Relaxed structures from a DFT study of interstitial H inside the layer in free-standing monolayer 1T-PtSe2

They can include metastable forms and reference structures, such as a clean host or a free molecule. Learned potentials proposed many of the starting structures, and made any amorphous part.

A slab (HPt25Se50, charge +2, net moment 1 μB), relaxed in r2SCAN+rVV10:
76
Lattice="18.4222 0 0 -9.2111 15.9541 0 0 0 19" pbc="T T F"
Se 16.582 1.128 8.07
Se 1.857 1.059 8.18
Se 5.533 1.067 8.172
Se 9.208 1.067 8.174
Se 12.884 1.058 8.181
Se 0.006 4.264 8.172
Se 3.689 4.262 8.162
Se 7.369 4.266 8.157
Se 11.048 4.263 8.163
Se 14.734 4.264 8.172
Se -1.842 7.447 8.189
Se 1.832 7.453 8.18
Se 5.523 7.462 8.16
Se 9.215 7.46 8.16
Se 12.906 7.452 8.18
Se -3.675 10.637 8.189
Se -0.007 10.637 8.189
Se 3.67 10.648 8.182
Se 11.07 10.648 8.181
Se 7.369 10.663 8.172
Se -5.51 13.822 8.179
Se -1.841 13.826 8.183
Se 1.828 13.825 8.18
Se 5.513 13.818 8.177
Se 9.229 13.817 8.177
Pt 0.059 0 9.504
Pt 3.707 0 9.504
Pt 7.371 0.001 9.505
Pt 11.034 0.001 9.506
Pt 14.684 0.002 9.503
Pt -1.841 3.196 9.493
Pt 1.859 3.195 9.495
Pt 5.535 3.198 9.493
Pt 9.204 3.199 9.494
Pt 12.881 3.196 9.494
Pt 0.003 6.378 9.516
Pt 3.689 6.386 9.495
Pt 7.37 6.391 9.487
Pt 11.05 6.387 9.496
Pt 14.737 6.378 9.515
Pt -5.521 9.569 9.513
Pt -1.84 9.564 9.522
Pt 1.84 9.57 9.514
Pt 5.526 9.578 9.494
Pt 9.215 9.578 9.492
Pt -7.351 12.76 9.515
Pt -3.675 12.757 9.516
Pt -0.006 12.758 9.517
Pt 3.671 12.761 9.514
Pt 7.371 12.759 9.514
H 7.363 15.952 9.487
Se 0.017 2.137 10.831
Se 3.702 2.131 10.829
Se 7.37 2.13 10.828
Se 11.04 2.134 10.83
Se 14.723 2.139 10.83
Se -1.841 5.291 10.835
Se 1.859 5.307 10.828
Se 5.536 5.319 10.82
Se 9.204 5.319 10.82
Se 12.883 5.308 10.827
Se -3.686 8.494 10.849
Se 0.005 8.494 10.85
Se 3.696 8.503 10.83
Se 7.372 8.509 10.819
Se 11.045 8.504 10.829
Se -5.52 11.693 10.847
Se 1.841 11.695 10.847
Se 5.524 11.693 10.836
Se 9.218 11.691 10.836
Se -7.354 14.898 10.827
Se -3.678 14.888 10.837
Se -0.003 14.889 10.838
Se 3.676 14.898 10.827
Se -1.84 11.689 10.852
Se 7.372 14.83 10.93

A slab (HPt25Se50, charge +1), relaxed in r2SCAN+rVV10:
76
Lattice="18.4222 0 0 -9.2111 15.9541 0 0 0 19" pbc="T T F"
Se 16.579 1.126 8.067
Se 1.853 1.054 8.176
Se 5.531 1.057 8.169
Se 9.211 1.056 8.169
Se 12.889 1.052 8.176
Se 0.006 4.265 8.166
Se 3.688 4.256 8.156
Se 7.37 4.257 8.151
Se 11.051 4.258 8.153
Se 14.737 4.265 8.164
Se -1.84 7.45 8.19
Se 1.835 7.453 8.181
Se 5.525 7.457 8.161
Se 9.215 7.456 8.16
Se 12.906 7.454 8.18
Se -3.678 10.635 8.2
Se -0.003 10.635 8.201
Se 3.675 10.643 8.191
Se 11.067 10.644 8.192
Se 7.371 10.659 8.184
Se -5.515 13.816 8.186
Se -1.84 13.817 8.191
Se 1.833 13.816 8.187
Se 5.517 13.812 8.184
Se 9.225 13.81 8.184
Pt 0.055 -0.001 9.501
Pt 3.702 0 9.501
Pt 7.371 0 9.502
Pt 11.04 0 9.502
Pt 14.687 0 9.502
Pt -1.841 3.199 9.484
Pt 1.855 3.195 9.485
Pt 5.533 3.195 9.481
Pt 9.208 3.195 9.481
Pt 12.886 3.195 9.481
Pt -3.684 6.382 9.507
Pt 0.003 6.382 9.508
Pt 3.688 6.384 9.487
Pt 7.37 6.385 9.479
Pt 11.053 6.384 9.487
Pt -5.523 9.57 9.518
Pt -1.84 9.569 9.526
Pt 1.842 9.57 9.517
Pt 5.527 9.573 9.498
Pt 9.214 9.573 9.497
Pt -7.356 12.758 9.523
Pt -3.678 12.76 9.523
Pt -0.003 12.76 9.523
Pt 3.675 12.759 9.52
Pt 7.371 12.755 9.525
H 7.38 15.948 9.491
Se 0.014 2.141 10.822
Se 3.698 2.138 10.818
Se 7.371 2.137 10.813
Se 11.045 2.139 10.816
Se 14.724 2.143 10.821
Se -1.841 5.296 10.822
Se 1.856 5.311 10.814
Se 5.534 5.319 10.804
Se 9.208 5.319 10.803
Se 12.886 5.31 10.812
Se -3.685 8.498 10.844
Se 0.004 8.499 10.844
Se 3.694 8.5 10.824
Se 7.371 8.504 10.814
Se 11.047 8.5 10.824
Se 1.842 11.698 10.849
Se 5.524 11.689 10.841
Se 9.217 11.688 10.842
Se -7.358 14.903 10.827
Se -3.681 14.898 10.834
Se -0.001 14.898 10.835
Se 3.678 14.901 10.827
Se -5.522 11.697 10.85
Se -1.841 11.698 10.853
Se 7.37 14.834 10.933

A slab (HPt25Se50, net moment 1 μB), relaxed in r2SCAN+rVV10:
76
Lattice="18.4222 0 0 -9.2111 15.9541 0 0 0 19" pbc="T T F"
Se 2.111 1.177 7.972
Se 16.316 1.179 7.968
Se 5.556 1.092 8.06
Se 9.213 1.099 8.055
Se 12.868 1.093 8.057
Se 7.366 4.301 8.116
Se 11.058 4.302 8.115
Se 14.764 4.251 8.148
Se 0.003 10.604 8.14
Se -5.517 13.815 8.145
Se -1.837 13.809 8.106
Se 1.842 13.809 8.105
Se 5.523 13.817 8.143
Se 0.003 4.18 8.163
Se 3.659 4.249 8.152
Se -1.834 7.411 8.168
Se 1.839 7.41 8.168
Se 5.518 7.463 8.177
Se 9.213 7.506 8.186
Se 12.908 7.463 8.176
Se -3.682 10.62 8.162
Se 3.687 10.621 8.161
Se 7.377 10.689 8.218
Se 11.051 10.688 8.218
Se 9.217 13.82 8.161
H 9.222 15.134 8.972
Pt 3.751 0.012 9.414
Pt 7.391 0.008 9.395
Pt 11.035 0.009 9.393
Pt 14.677 0.015 9.41
Pt 5.536 3.197 9.426
Pt 9.213 3.214 9.415
Pt 12.889 3.199 9.423
Pt 0.003 12.751 9.439
Pt 1.835 3.102 9.474
Pt 16.589 3.104 9.47
Pt 0.002 6.327 9.483
Pt -3.672 6.358 9.493
Pt 3.676 6.357 9.495
Pt 7.37 6.404 9.484
Pt 11.056 6.404 9.483
Pt -1.834 9.549 9.478
Pt 1.84 9.549 9.477
Pt -5.52 9.585 9.508
Pt 5.526 9.586 9.507
Pt 9.213 9.617 9.539
Pt -7.347 12.823 9.545
Pt -3.665 12.76 9.465
Pt 3.671 12.761 9.462
Pt 7.354 12.827 9.543
Se 7.385 2.126 10.726
Se 11.042 2.127 10.724
Se 0.003 14.893 10.739
Se 3.725 2.104 10.769
Se 14.699 2.106 10.766
Se -1.83 5.258 10.817
Se 1.833 5.257 10.819
Se 5.536 5.301 10.792
Se 9.213 5.318 10.785
Se 12.89 5.301 10.79
Se -3.676 8.501 10.817
Se 0.003 8.471 10.797
Se 3.681 8.502 10.817
Se 7.367 8.521 10.837
Se 11.059 8.521 10.837
Se -5.503 11.724 10.826
Se -1.824 11.691 10.783
Se 1.831 11.692 10.782
Se 5.51 11.727 10.824
Se -3.616 14.901 10.764
Se 3.623 14.902 10.76
Se -0.002 2.133 10.905
Se 9.214 11.759 10.875
Pt 9.22 15.707 10.921
Se -6.989 14.874 11.032
Se 7.003 14.883 11.02

A slab (HPt25Se50, net moment 1 μB), relaxed in r2SCAN+rVV10:
76
Lattice="18.4222 0 0 -9.2111 15.9541 0 0 0 19" pbc="T T F"
Se 16.132 1.309 7.915
Se 0.004 4.252 8.25
Se 5.52 13.806 8.249
H 17.478 0.532 8.299
Se 1.918 1.011 8.323
Se 12.788 1.082 8.258
Se 3.694 4.239 8.321
Se 7.348 4.245 8.347
Se 10.996 4.275 8.318
Se 14.657 4.319 8.258
Se -1.862 7.448 8.326
Se 1.838 7.439 8.313
Se 5.52 7.436 8.327
Se 9.198 7.448 8.347
Se -0.009 10.628 8.343
Se 3.676 10.624 8.312
Se 7.376 10.616 8.321
Se 1.818 13.823 8.326
Se 9.283 13.768 8.323
Se 5.533 1.039 8.373
Se 9.183 1.054 8.353
Se 12.878 7.455 8.353
Se -3.685 10.628 8.382
Se 11.067 10.624 8.373
Se -5.496 13.796 8.397
Se -1.847 13.812 8.382
Pt 14.685 0.026 9.507
Pt 16.52 3.204 9.507
Pt 1.83 3.169 9.605
Pt 12.85 3.204 9.602
Pt -0.007 6.362 9.617
Pt 3.675 6.369 9.642
Pt 1.843 9.559 9.648
Pt 5.522 9.568 9.642
Pt 3.687 12.76 9.617
Pt 7.371 12.766 9.604
Pt -9.113 15.884 9.624
Pt 5.514 3.179 9.675
Pt 9.187 3.188 9.668
Pt 7.353 6.378 9.664
Pt 11.033 6.384 9.668
Pt 14.722 6.383 9.657
Pt -1.837 9.556 9.68
Pt 9.204 9.57 9.675
Pt 12.899 9.557 9.703
Pt -7.34 12.735 9.715
Pt -3.667 12.741 9.726
Pt 0.006 12.748 9.68
Pt -5.499 15.924 9.715
Pt -1.839 15.939 9.703
Pt 1.822 15.948 9.656
Se -0.072 2.096 10.831
Se 7.349 14.949 10.83
Se 14.708 2.131 10.867
Se -1.837 5.256 10.924
Se 1.822 5.289 10.939
Se 5.53 11.713 10.939
Se 3.73 14.898 10.924
Se 3.653 2.129 10.987
Se 7.359 2.123 11.013
Se 11.047 2.128 10.97
Se 5.507 5.315 10.984
Se 9.193 5.316 10.993
Se 12.881 5.304 10.97
Se -3.671 8.488 11.019
Se 0.01 8.472 10.973
Se 3.682 8.498 10.968
Se 7.351 8.508 10.983
Se 11.041 8.5 11.012
Se -1.813 11.67 11.028
Se 1.868 11.69 10.973
Se 9.182 11.707 10.987
Se 0.013 14.87 11.018
Se -5.506 11.667 11.054
Se -7.267 14.819 11.085
Se -3.657 14.87 11.054

A slab (HPt25Se50, charge +1), relaxed in HSE06:
76
Lattice="18.4601 0 0 -9.23 15.9869 0 0 0 19" pbc="T T F"
Se 16.614 1.121 8.09
Se 1.858 1.054 8.194
Se 5.543 1.059 8.185
Se 9.227 1.058 8.185
Se 12.913 1.053 8.194
Se 0.003 4.272 8.183
Se 3.695 4.266 8.17
Se 7.384 4.267 8.165
Se 11.073 4.267 8.169
Se 14.767 4.271 8.182
Se -1.845 7.465 8.208
Se 1.837 7.469 8.197
Se 5.535 7.473 8.176
Se 9.234 7.473 8.175
Se 12.932 7.469 8.197
Se -3.685 10.657 8.218
Se -0.005 10.657 8.218
Se 3.68 10.666 8.207
Se 7.385 10.682 8.197
Se 11.089 10.667 8.207
Se -5.525 13.844 8.204
Se -1.845 13.845 8.208
Se 1.834 13.844 8.204
Se 5.522 13.843 8.199
Se 9.248 13.842 8.199
Pt 0.058 0.001 9.496
Pt 3.711 0 9.496
Pt 7.385 0 9.496
Pt 11.059 0 9.497
Pt 14.713 0.001 9.497
Pt -1.846 3.203 9.48
Pt 1.859 3.202 9.478
Pt 5.544 3.202 9.473
Pt 9.225 3.202 9.473
Pt 12.91 3.203 9.476
Pt -3.693 6.394 9.502
Pt 0.002 6.394 9.502
Pt 3.695 6.398 9.48
Pt 7.385 6.399 9.471
Pt 11.074 6.398 9.48
Pt -5.535 9.59 9.512
Pt -1.845 9.588 9.521
Pt 1.844 9.59 9.512
Pt 5.538 9.594 9.491
Pt 9.232 9.593 9.491
Pt -7.371 12.785 9.516
Pt -3.686 12.785 9.519
Pt -0.004 12.785 9.519
Pt 3.68 12.785 9.515
Pt 7.385 12.784 9.514
H 7.384 15.975 9.512
Se 0.017 2.145 10.795
Se 3.706 2.143 10.789
Se 7.385 2.143 10.784
Se 11.064 2.144 10.789
Se 14.751 2.146 10.795
Se -1.846 5.306 10.796
Se 1.859 5.321 10.786
Se 5.545 5.331 10.775
Se 9.225 5.331 10.774
Se 12.91 5.321 10.785
Se -3.695 8.514 10.817
Se 0.004 8.515 10.817
Se 3.702 8.518 10.795
Se 7.385 8.522 10.785
Se 11.067 8.519 10.795
Se -5.534 11.721 10.823
Se -1.845 11.72 10.827
Se 1.844 11.721 10.823
Se 5.536 11.716 10.81
Se 9.233 11.715 10.811
Se -7.371 14.934 10.8
Se -3.687 14.929 10.808
Se -0.003 14.929 10.808
Se 3.682 14.933 10.8
Se 7.385 14.863 10.91

A slab (HPt25Se50, charge -1), relaxed in r2SCAN+rVV10:
76
Lattice="18.4222 0 0 -9.2111 15.9541 0 0 0 19" pbc="T T F"
Se 16.037 1.379 7.863
Se 12.799 1.101 8.223
Se 0.002 4.252 8.22
Se 14.659 4.322 8.223
Se 5.532 13.829 8.221
Se 1.936 1.004 8.313
Se 5.548 1.056 8.335
Se 9.195 1.075 8.313
Se 3.702 4.245 8.292
Se 7.354 4.259 8.32
Se 10.997 4.289 8.286
Se 1.849 7.444 8.269
Se 5.53 7.445 8.296
Se -1.86 7.452 8.289
Se 9.202 7.459 8.32
Se 12.879 7.456 8.313
Se -3.678 10.636 8.345
Se 0.002 10.637 8.295
Se 3.691 10.634 8.269
Se 7.388 10.629 8.293
Se 11.072 10.624 8.335
Se -1.837 13.825 8.346
Se 1.829 13.841 8.289
Se 9.311 13.778 8.313
Se -5.489 13.807 8.384
H 17.516 0.525 8.487
Pt 14.679 0.047 9.476
Pt 16.511 3.221 9.476
Pt 11.038 0.005 9.623
Pt 1.832 3.171 9.573
Pt 5.52 3.188 9.647
Pt 9.193 3.2 9.638
Pt 12.854 3.217 9.568
Pt -0.001 6.369 9.576
Pt 3.681 6.377 9.607
Pt 7.359 6.389 9.637
Pt 11.038 6.396 9.638
Pt 14.727 6.395 9.623
Pt -1.827 9.564 9.637
Pt 1.852 9.569 9.601
Pt 5.531 9.581 9.608
Pt 9.212 9.583 9.647
Pt 0.016 12.757 9.637
Pt 3.697 12.773 9.576
Pt 7.383 12.785 9.574
Pt -9.086 15.884 9.608
Pt -5.511 9.562 9.666
Pt -7.325 12.737 9.691
Pt -3.655 12.748 9.693
Pt -5.481 15.933 9.691
Pt -1.823 15.949 9.666
Se -0.079 2.097 10.782
Se 14.708 2.146 10.835
Se 7.357 14.976 10.782
Se 11.052 2.136 10.936
Se -1.827 5.284 10.901
Se 1.824 5.3 10.902
Se 12.889 5.318 10.936
Se 0.022 8.484 10.927
Se 3.686 8.51 10.928
Se 1.876 11.696 10.928
Se 5.535 11.727 10.902
Se 3.723 14.897 10.901
Se 3.659 2.136 10.956
Se 7.367 2.128 10.979
Se 5.51 5.326 10.956
Se 9.198 5.328 10.968
Se -3.657 8.514 10.99
Se 7.355 8.522 10.956
Se 11.053 8.513 10.98
Se -5.485 11.664 11.023
Se -1.797 11.676 10.986
Se 9.193 11.72 10.956
Se -3.631 14.875 11.023
Se 0.011 14.867 10.99
Se -7.172 14.778 11.137

A slab (HPt25Se50, charge -2, net moment 1 μB), relaxed in r2SCAN+rVV10:
76
Lattice="18.4222 0 0 -9.2111 15.9541 0 0 0 19" pbc="T T F"
Se 16.041 1.375 7.855
Se 12.793 1.103 8.225
Se 0 4.247 8.209
Se 14.653 4.324 8.225
Se 5.534 13.832 8.209
Se 1.936 0.999 8.314
Se 5.544 1.06 8.342
Se 9.191 1.07 8.316
Se 3.704 4.237 8.291
Se 7.35 4.26 8.339
Se 10.995 4.289 8.301
Se 5.528 7.445 8.294
Se -1.855 7.457 8.279
Se 1.834 7.45 8.253
Se 9.198 7.459 8.339
Se 12.88 7.461 8.315
Se -3.681 10.642 8.332
Se 0.002 10.635 8.293
Se 3.677 10.642 8.254
Se 7.394 10.629 8.291
Se 11.066 10.624 8.341
Se -1.845 13.822 8.332
Se 1.826 13.833 8.279
Se 9.314 13.779 8.314
Se -5.497 13.81 8.384
H 17.516 0.522 8.487
Pt 14.677 0.047 9.47
Pt 16.51 3.22 9.469
Pt 11.035 0.005 9.626
Pt 1.831 3.169 9.57
Pt 9.193 3.191 9.648
Pt 12.853 3.216 9.574
Pt -0.003 6.366 9.567
Pt 3.685 6.374 9.604
Pt 7.347 6.395 9.65
Pt 11.045 6.398 9.648
Pt 14.724 6.396 9.626
Pt -1.839 9.56 9.632
Pt 1.856 9.565 9.592
Pt 5.534 9.577 9.604
Pt 0.013 12.768 9.632
Pt 3.697 12.775 9.567
Pt 7.382 12.785 9.57
Pt -9.088 15.884 9.609
Pt 5.515 3.19 9.657
Pt -5.508 9.561 9.668
Pt 9.207 9.584 9.657
Pt -7.327 12.737 9.696
Pt -3.657 12.748 9.689
Pt -5.482 15.932 9.696
Pt -1.822 15.944 9.669
Se -0.082 2.099 10.779
Se 14.714 2.141 10.834
Se 7.353 14.976 10.779
Se -1.821 5.279 10.898
Se 1.819 5.299 10.892
Se 0.023 8.48 10.913
Se 3.686 8.509 10.918
Se 1.879 11.695 10.913
Se 5.532 11.73 10.892
Se 3.73 14.893 10.898
Se 3.652 2.134 10.963
Se 7.367 2.13 10.992
Se 11.055 2.146 10.952
Se 5.517 5.317 10.977
Se 9.203 5.323 10.974
Se 12.881 5.308 10.952
Se -3.664 8.509 10.995
Se 7.365 8.519 10.976
Se 11.051 8.511 10.992
Se -5.482 11.665 11.024
Se -1.799 11.675 10.974
Se 9.189 11.725 10.962
Se -3.632 14.87 11.025
Se 0.011 14.874 10.996
Se -7.173 14.778 11.145

A slab (HPt25Se50, net moment 1 μB), relaxed in r2SCAN+rVV10:
76
Lattice="18.4222 0 0 -9.2111 15.9541 0 0 0 19" pbc="T T F"
Se 16.139 1.32 7.916
Se 0.011 4.261 8.249
Se 5.528 13.816 8.249
H 17.488 0.541 8.302
Se 1.926 1.021 8.323
Se 12.797 1.092 8.257
Se 3.702 4.249 8.32
Se 7.356 4.255 8.345
Se 11.004 4.285 8.316
Se 14.666 4.328 8.258
Se 1.845 7.449 8.311
Se 5.528 7.446 8.325
Se -1.854 7.458 8.325
Se 9.206 7.458 8.345
Se -0.001 10.638 8.341
Se 3.684 10.634 8.311
Se 7.384 10.626 8.32
Se 1.826 13.833 8.324
Se 9.291 13.777 8.323
Se 5.54 1.049 8.372
Se 9.191 1.064 8.351
Se 12.886 7.465 8.352
Se -3.677 10.638 8.381
Se 11.075 10.634 8.372
Se -5.488 13.806 8.397
Se -1.839 13.822 8.381
Pt 14.693 0.036 9.507
Pt 16.527 3.214 9.508
Pt 1.838 3.178 9.604
Pt 12.858 3.214 9.601
Pt 0.001 6.372 9.616
Pt 3.683 6.379 9.64
Pt 1.85 9.569 9.646
Pt 5.53 9.578 9.64
Pt 3.695 12.77 9.616
Pt 7.379 12.775 9.604
Pt -9.104 15.894 9.622
Pt 11.041 0.003 9.655
Pt 5.522 3.189 9.674
Pt 9.195 3.198 9.666
Pt -3.692 6.393 9.655
Pt 7.361 6.388 9.662
Pt 11.04 6.394 9.667
Pt -5.515 9.567 9.702
Pt -1.83 9.566 9.678
Pt 9.212 9.58 9.674
Pt -7.332 12.745 9.714
Pt -3.659 12.75 9.725
Pt 0.014 12.758 9.678
Pt -5.491 15.934 9.714
Pt -1.831 15.949 9.701
Se -0.063 2.105 10.83
Se 7.357 14.958 10.83
Se 14.716 2.141 10.867
Se -1.829 5.267 10.924
Se 1.829 5.3 10.938
Se 5.538 11.722 10.938
Se 3.737 14.907 10.924
Se 3.661 2.139 10.986
Se 7.367 2.133 11.011
Se 11.054 2.138 10.969
Se 5.515 5.325 10.982
Se 9.2 5.326 10.991
Se 12.888 5.314 10.969
Se -3.663 8.499 11.017
Se 0.018 8.482 10.972
Se 3.689 8.508 10.966
Se 7.359 8.518 10.982
Se 11.049 8.51 11.011
Se -1.805 11.68 11.026
Se 1.876 11.7 10.971
Se 9.19 11.716 10.986
Se 0.021 14.879 11.017
Se -5.498 11.677 11.053
Se -7.26 14.829 11.084
Se -3.649 14.879 11.052

A slab (HPt25Se50, charge +1), relaxed in HSE06:
76
Lattice="18.4601 0 0 -9.23 15.9869 0 0 0 19" pbc="T T F"
H 17.579 0.511 7.949
Se 16.266 1.267 7.998
Se 1.888 1.063 8.35
Se 12.858 1.071 8.335
Se 0.021 4.291 8.326
Se 14.731 4.317 8.334
Se 5.525 13.824 8.327
Se 9.253 13.821 8.35
Se 5.538 1.046 8.428
Se 9.215 1.052 8.418
Se 3.706 4.267 8.379
Se 7.378 4.258 8.396
Se 11.05 4.278 8.378
Se -1.849 7.481 8.402
Se 1.842 7.473 8.397
Se 5.536 7.462 8.388
Se 9.232 7.469 8.396
Se 12.927 7.481 8.418
Se 7.387 10.645 8.379
Se -3.686 10.665 8.441
Se -0.007 10.662 8.428
Se 3.68 10.656 8.397
Se 11.093 10.668 8.427
Se -5.514 13.842 8.417
Se -1.848 13.848 8.441
Se 1.827 13.849 8.403
Pt 14.747 0.005 9.573
Pt 12.905 3.208 9.649
Pt 16.599 3.213 9.572
Pt -9.191 15.965 9.632
Pt 11.07 -0.001 9.701
Pt 1.848 3.201 9.653
Pt 5.537 3.197 9.702
Pt 9.223 3.199 9.699
Pt -3.694 6.401 9.7
Pt 0.002 6.394 9.683
Pt 3.693 6.396 9.689
Pt 7.382 6.396 9.692
Pt 11.071 6.4 9.699
Pt -5.536 9.594 9.736
Pt -1.843 9.591 9.734
Pt 1.847 9.592 9.714
Pt 5.537 9.591 9.689
Pt 9.23 9.594 9.702
Pt -7.375 12.789 9.718
Pt -3.686 12.786 9.749
Pt 0.002 12.788 9.734
Pt 3.694 12.789 9.683
Pt 7.382 12.787 9.653
Pt -5.533 15.98 9.719
Pt -1.846 15.985 9.736
Se -0.031 2.126 10.9
Se 14.771 2.131 10.904
Se -1.837 5.265 10.95
Se 7.374 14.951 10.901
Se 3.674 2.145 10.997
Se 7.383 2.143 11.02
Se 11.086 2.143 10.988
Se 1.844 5.313 10.975
Se 5.536 5.331 10.993
Se 9.227 5.331 10.996
Se 12.918 5.315 10.987
Se -3.688 8.511 11.033
Se 0.006 8.506 11.017
Se 3.7 8.522 11.001
Se 7.382 8.527 10.993
Se 11.066 8.522 11.02
Se -5.548 11.73 11.045
Se 1.866 11.729 11.017
Se 5.551 11.734 10.976
Se 9.21 11.734 10.997
Se -7.433 14.949 10.958
Se -3.702 14.927 11.045
Se 0.015 14.926 11.034
Se 3.752 14.945 10.951
Se -1.838 11.719 11.051

A slab (HPt25Se50, net moment 1 μB), relaxed in HSE06:
76
Lattice="18.4601 0 0 -9.23 15.9869 0 0 0 19" pbc="T T F"
Se 16.165 1.325 7.927
H 17.49 0.559 8.267
Se 12.821 1.094 8.276
Se 0.009 4.271 8.271
Se 3.708 4.257 8.342
Se 11.024 4.294 8.338
Se 14.693 4.338 8.276
Se -1.861 7.474 8.347
Se 1.847 7.465 8.333
Se 5.538 7.461 8.347
Se 7.397 10.648 8.343
Se 3.689 10.656 8.333
Se 5.536 13.844 8.271
Se 1.827 13.861 8.346
Se 1.925 1.021 8.353
Se 5.549 1.051 8.395
Se 9.208 1.067 8.374
Se 7.369 4.264 8.368
Se 9.222 7.474 8.368
Se 12.911 7.48 8.374
Se -3.687 10.661 8.404
Se -0.004 10.661 8.364
Se 11.095 10.656 8.395
Se -5.501 13.835 8.422
Se 9.309 13.81 8.353
Se -1.845 13.85 8.404
Pt 14.719 0.037 9.502
Pt 16.558 3.222 9.502
Pt 1.839 3.185 9.605
Pt 12.882 3.221 9.599
Pt -0.002 6.385 9.616
Pt 3.688 6.392 9.64
Pt 1.852 9.589 9.647
Pt 5.538 9.598 9.64
Pt 3.7 12.797 9.616
Pt 7.391 12.802 9.605
Pt -9.128 15.928 9.632
Pt 11.062 0.004 9.654
Pt 5.531 3.196 9.675
Pt 9.212 3.205 9.667
Pt 7.374 6.401 9.663
Pt 11.061 6.407 9.667
Pt 14.758 6.406 9.655
Pt -5.529 9.587 9.703
Pt -1.836 9.585 9.68
Pt 9.228 9.6 9.675
Pt -7.347 12.77 9.718
Pt -3.668 12.776 9.727
Pt 0.011 12.785 9.68
Pt -5.502 15.966 9.718
Pt -1.837 15.983 9.702
Se -0.069 2.117 10.809
Se 14.744 2.146 10.843
Se 7.363 14.989 10.809
Se 11.076 2.143 10.946
Se -1.836 5.277 10.9
Se 1.831 5.312 10.916
Se 12.912 5.324 10.946
Se 3.695 8.525 10.944
Se 5.545 11.746 10.917
Se 3.743 14.94 10.9
Se 3.666 2.144 10.965
Se 7.38 2.138 10.989
Se 5.524 5.336 10.96
Se 9.217 5.337 10.97
Se -3.673 8.515 10.995
Se 0.016 8.499 10.95
Se 7.371 8.536 10.96
Se 11.069 8.527 10.99
Se -5.51 11.699 11.033
Se -1.81 11.704 11.006
Se 1.878 11.724 10.95
Se 9.207 11.74 10.966
Se -3.656 14.91 11.033
Se 0.02 14.911 10.995
Se -7.266 14.854 11.073

A slab (HPt25Se50, net moment 1 μB), relaxed in HSE06:
76
Lattice="18.4601 0 0 -9.23 15.9869 0 0 0 19" pbc="T T F"
Se 1.961 1.146 7.924
Se 5.568 1.088 7.968
Se 9.244 1.086 8.006
Se -0.029 4.257 8.033
Se 3.714 4.299 7.967
Se 7.414 4.294 7.994
Se 11.101 4.273 8.05
Se -1.865 7.462 8.039
Se 1.833 7.471 8.01
Se 5.551 7.484 8.006
Se 9.24 7.498 8.05
Se -3.713 10.661 8.039
Se -0.019 10.661 8.031
Se -5.57 13.854 8.033
Se -1.856 13.86 8.011
Se 12.966 1.057 8.102
Se 14.768 4.252 8.083
Se 12.919 7.472 8.055
Se 3.676 10.674 8.055
Se 7.387 10.722 8.101
Se 11.055 10.685 8.083
Se 1.84 13.854 8.056
Se 16.584 1.008 8.188
Se 5.507 13.852 8.16
Se 9.154 13.879 8.187
Pt 3.722 0.032 9.281
Pt 7.387 0.015 9.298
Pt 11.055 0.007 9.347
Pt 1.877 3.228 9.281
Pt 5.555 3.221 9.273
Pt 9.235 3.213 9.321
Pt -0.008 6.397 9.324
Pt 3.695 6.411 9.298
Pt 7.388 6.412 9.321
Pt -1.862 9.596 9.337
Pt 1.824 9.59 9.334
Pt 5.521 9.592 9.347
Pt -3.706 12.802 9.325
Pt -0.025 12.792 9.334
Pt 0.095 0.068 9.359
Pt -1.845 3.195 9.393
Pt 12.923 3.201 9.384
Pt 11.076 6.408 9.353
Pt 14.762 6.4 9.359
Pt 9.222 9.612 9.384
Pt 12.912 9.605 9.359
Pt -7.398 12.812 9.392
Pt 3.645 12.776 9.404
Pt 7.322 12.776 9.499
Pt 5.483 15.96 9.5
Se 7.378 2.147 10.597
Se 0.072 2.184 10.642
Se 3.722 2.163 10.577
Se 1.858 5.341 10.605
Se 5.537 5.337 10.596
Se 9.22 5.337 10.636
Se -0.014 8.523 10.632
Se 3.674 8.518 10.627
Se -1.868 11.733 10.632
Se -3.687 14.946 10.605
Se -0.028 14.93 10.628
Se -7.314 14.978 10.642
Se 11.051 2.136 10.655
Se 14.76 2.155 10.729
Se -1.839 5.349 10.656
Se 12.913 5.341 10.666
Se -3.699 8.536 10.652
Se 7.364 8.523 10.654
Se 11.07 8.533 10.666
Se -5.529 11.74 10.656
Se 1.787 11.703 10.664
Se 5.457 11.659 10.726
Se 9.234 11.726 10.729
Se 3.583 14.903 10.727
H 8.253 15.438 10.742
Se 6.931 14.673 11.076
